Relaxed structures: P6/mmm YB2(10-11) on P63/mmc WS2(0001)

5 cells of YB2(10-11) on 9 of WS2(0001), with [1-543] along [11-20]; the film is strained by −0.1% and −1.0% in the plane and +0.3% along its normal. The learned potential PET-MAD placed the film on the substrate, for up to three pairs of terminations. DFT then relaxed up to 6 Å on each side of the interface, with the rest of the substrate held and the rest of the film rigid, and the same atoms of each slab alone.

The interface (60 B, 72 S, 36 W and 30 Y atoms), relaxed in r2SCAN+rVV10:
198
Lattice="9.5022 0 0 -4.7511 8.2292 0 0 0 50.4" pbc="T T F"
S 1.585 0.913 7.098
S 4.752 0.913 7.098
S 7.92 0.913 7.098
S 0.001 3.656 7.098
S 3.169 3.656 7.098
S 6.336 3.656 7.098
S -1.583 6.399 7.098
S 1.585 6.399 7.098
S 4.752 6.399 7.098
W -0.001 1.827 8.66
W 3.167 1.827 8.66
W 6.334 1.827 8.66
W -1.584 4.57 8.66
W 1.583 4.57 8.66
W 4.751 4.57 8.66
W -3.168 7.314 8.66
W 0 7.314 8.66
W 3.167 7.314 8.66
S 1.584 0.914 10.222
S 4.751 0.914 10.222
S 7.919 0.914 10.222
S 0 3.657 10.222
S 3.168 3.657 10.222
S 6.335 3.657 10.222
S -1.584 6.4 10.222
S 1.584 6.4 10.222
S 4.751 6.4 10.222
S 0 1.829 13.275
S 3.167 1.829 13.275
S 6.335 1.829 13.275
S -1.584 4.572 13.275
S 1.584 4.572 13.275
S 4.751 4.572 13.275
S -3.167 7.315 13.275
S 0 7.315 13.275
S 3.167 7.315 13.275
W 1.584 0.914 14.836
W 4.751 0.914 14.836
W 7.918 0.914 14.836
W 0 3.657 14.836
W 3.167 3.657 14.836
W 6.335 3.657 14.836
W -1.584 6.401 14.836
W 1.584 6.401 14.836
W 4.751 6.401 14.836
S 0 1.829 16.398
S 3.167 1.829 16.398
S 6.335 1.829 16.398
S -1.584 4.572 16.398
S 1.584 4.572 16.398
S 4.751 4.572 16.398
S -3.167 7.315 16.398
S 0 7.315 16.398
S 3.167 7.315 16.398
S 1.584 0.914 19.484
S 4.751 0.914 19.484
S 7.918 0.914 19.484
S 0 3.657 19.484
S 3.167 3.657 19.484
S 6.335 3.657 19.484
S -1.584 6.401 19.484
S 1.584 6.401 19.484
S 4.751 6.401 19.484
W 0 1.829 21.046
W 3.167 1.829 21.046
W 6.335 1.829 21.046
W -1.584 4.572 21.046
W 1.584 4.572 21.046
W 4.751 4.572 21.046
W -3.167 7.315 21.046
W 0 7.315 21.046
W 3.167 7.315 21.046
S 1.584 0.914 22.608
S 4.751 0.914 22.608
S 7.918 0.914 22.608
S 0 3.657 22.608
S 3.167 3.657 22.608
S 6.335 3.657 22.608
S -1.584 6.401 22.608
S 1.584 6.401 22.608
S 4.751 6.401 22.608
S -3.162 7.292 25.64
S -0.004 1.823 25.661
S 3.185 1.816 25.662
S 6.344 1.818 25.652
S -1.565 4.56 25.681
S 1.581 4.552 25.652
S 4.76 4.55 25.653
S 0.005 7.288 25.656
S 3.172 7.303 25.668
W 1.584 0.881 27.197
W 4.78 0.89 27.223
W 7.916 0.913 27.229
W 0.027 3.64 27.248
W 6.343 3.638 27.221
W 3.166 3.657 27.218
W -1.591 6.405 27.229
W 1.586 6.368 27.214
W 4.768 6.379 27.215
S 0.016 1.788 28.804
S 3.184 1.808 28.774
S 6.335 1.819 28.809
S -1.574 4.569 28.817
S 1.604 4.561 28.817
S 4.763 4.551 28.797
S -3.175 7.324 28.806
S 0.02 7.289 28.805
S 3.192 7.304 28.809
Y 6.006 3.472 31.435
Y 0.311 0.187 31.471
Y -0.672 5.141 31.54
Y 2.202 6.789 31.514
Y 3.153 1.832 31.589
B 5.63 0.823 31.666
B -1.024 2.461 31.659
B 1.841 4.098 31.665
B 4.692 5.761 31.663
B -1.968 7.418 31.666
B 7.332 1.185 32.137
B 0.665 2.837 32.14
B 3.523 4.486 32.133
B -3.132 6.12 32.144
B -0.281 7.782 32.17
B 7.906 0.193 33.608
B 1.252 1.835 33.619
B 4.107 3.485 33.615
B -2.555 5.125 33.609
B 0.301 6.782 33.623
Y 1.589 4.547 34.05
Y 5.402 1.253 34.061
Y -1.261 2.898 34.058
Y 4.44 6.19 34.059
Y -2.214 7.824 34.064
B 0.083 0.567 34.361
B 2.935 2.207 34.372
B 5.783 3.859 34.358
B -0.865 5.497 34.361
B 1.987 7.146 34.361
B 3.495 1.243 35.922
B 6.344 2.89 35.922
B -0.304 4.532 35.923
B 2.546 6.179 35.923
B -4.108 7.826 35.923
Y 7.671 0.591 36.295
Y 1.02 2.236 36.295
Y 3.871 3.882 36.295
Y -2.781 5.528 36.295
Y 0.07 7.174 36.295
B 5.198 1.582 36.679
B -1.453 3.228 36.679
B 1.397 4.874 36.679
B 4.248 6.52 36.679
B -2.404 8.166 36.679
B 5.758 0.613 38.213
B -0.893 2.259 38.213
B 1.957 3.905 38.213
B 4.808 5.55 38.213
B -1.844 7.196 38.213
Y 3.285 1.605 38.596
Y 6.136 3.251 38.596
Y -0.516 4.896 38.596
Y 2.335 6.542 38.596
Y -4.317 8.188 38.596
B 7.468 0.945 38.968
B 0.817 2.591 38.968
B 3.668 4.237 38.968
B -2.984 5.883 38.968
B -0.133 7.528 38.968
B 1.374 1.622 40.553
B 4.224 3.268 40.553
B -2.427 4.914 40.553
B 0.423 6.56 40.553
B 3.274 8.205 40.553
Y 5.559 0.956 40.84
Y -1.092 2.602 40.84
Y 1.758 4.247 40.84
Y 4.609 5.893 40.84
Y -2.043 7.539 40.84
B 0.218 0.334 41.279
B 3.069 1.98 41.279
B 5.92 3.626 41.279
B -0.732 5.272 41.279
B 2.119 6.917 41.279
B 3.677 0.925 42.809
B 6.527 2.571 42.809
B -0.124 4.217 42.809
B 2.727 5.863 42.809
B -3.925 7.509 42.809
Y 7.854 0.276 43.34
B 5.38 1.271 43.29
Y 1.202 1.922 43.34
B -1.272 2.917 43.29
Y 4.053 3.568 43.34
B 1.579 4.563 43.29
Y -2.599 5.213 43.34
B 4.429 6.209 43.29
Y 0.252 6.859 43.34
B -2.222 7.855 43.29

The strained slab of P6/mmm YB2(10-11) alone (60 B and 30 Y atoms), relaxed in r2SCAN+rVV10:
90
Lattice="9.5022 0 0 -4.7511 8.2292 0 0 0 25.6" pbc="T T F"
Y 0.301 0.192 6.944
Y 3.152 1.838 6.944
Y 6.003 3.484 6.944
Y -0.649 5.13 6.944
Y 2.202 6.775 6.944
B 5.629 0.833 6.985
B -1.023 2.479 6.986
B 1.828 4.125 6.986
B 4.679 5.771 6.986
B -1.973 7.417 6.986
B 7.325 1.19 7.475
B 0.673 2.835 7.475
B 3.524 4.481 7.475
B -3.128 6.127 7.475
B -0.277 7.773 7.475
B 7.928 0.152 8.978
B 1.276 1.797 8.978
B 4.127 3.443 8.978
B -2.525 5.089 8.977
B 0.326 6.735 8.978
Y 5.423 1.2 9.406
Y -1.228 2.846 9.406
Y 1.623 4.492 9.406
Y 4.473 6.138 9.406
Y -2.178 7.784 9.406
B 0.11 0.519 9.721
B 2.961 2.165 9.721
B 5.811 3.811 9.721
B -0.84 5.457 9.721
B 2.01 7.103 9.721
B 3.516 1.205 11.281
B 6.367 2.851 11.281
B -0.285 4.497 11.281
B 2.566 6.143 11.281
B -4.086 7.788 11.281
Y 7.693 0.552 11.65
Y 1.041 2.198 11.65
Y 3.892 3.844 11.65
Y -2.76 5.489 11.65
Y 0.091 7.135 11.65
B 5.22 1.544 12.033
B -1.432 3.19 12.033
B 1.419 4.836 12.033
B 4.27 6.481 12.033
B -2.382 8.127 12.033
B 5.78 0.574 13.568
B -0.872 2.22 13.568
B 1.979 3.866 13.568
B 4.829 5.512 13.568
B -1.822 7.158 13.568
Y 3.306 1.566 13.951
Y 6.157 3.212 13.951
Y -0.494 4.858 13.951
Y 2.356 6.504 13.951
Y -4.295 8.15 13.951
B 7.49 0.906 14.323
B 0.838 2.552 14.323
B 3.689 4.198 14.323
B -2.962 5.844 14.323
B -0.112 7.49 14.323
B 1.395 1.583 15.908
B 4.246 3.229 15.908
B -2.406 4.875 15.908
B 0.445 6.521 15.908
B 3.296 8.167 15.908
Y 5.581 0.917 16.195
Y -1.071 2.563 16.195
Y 1.78 4.209 16.195
Y 4.63 5.855 16.195
Y -2.021 7.5 16.195
B 0.24 0.295 16.634
B 3.09 1.941 16.634
B 5.941 3.587 16.634
B -0.71 5.233 16.634
B 2.14 6.879 16.634
B 3.698 0.887 18.163
B 6.549 2.533 18.163
B -0.103 4.178 18.163
B 2.748 5.824 18.163
B -3.904 7.47 18.163
B 5.401 1.233 18.644
B -1.251 2.879 18.644
B 1.6 4.524 18.644
B 4.451 6.17 18.644
B -2.201 7.816 18.644
Y 7.875 0.237 18.695
Y 1.224 1.883 18.695
Y 4.075 3.529 18.695
Y -2.577 5.175 18.695
Y 0.274 6.821 18.695
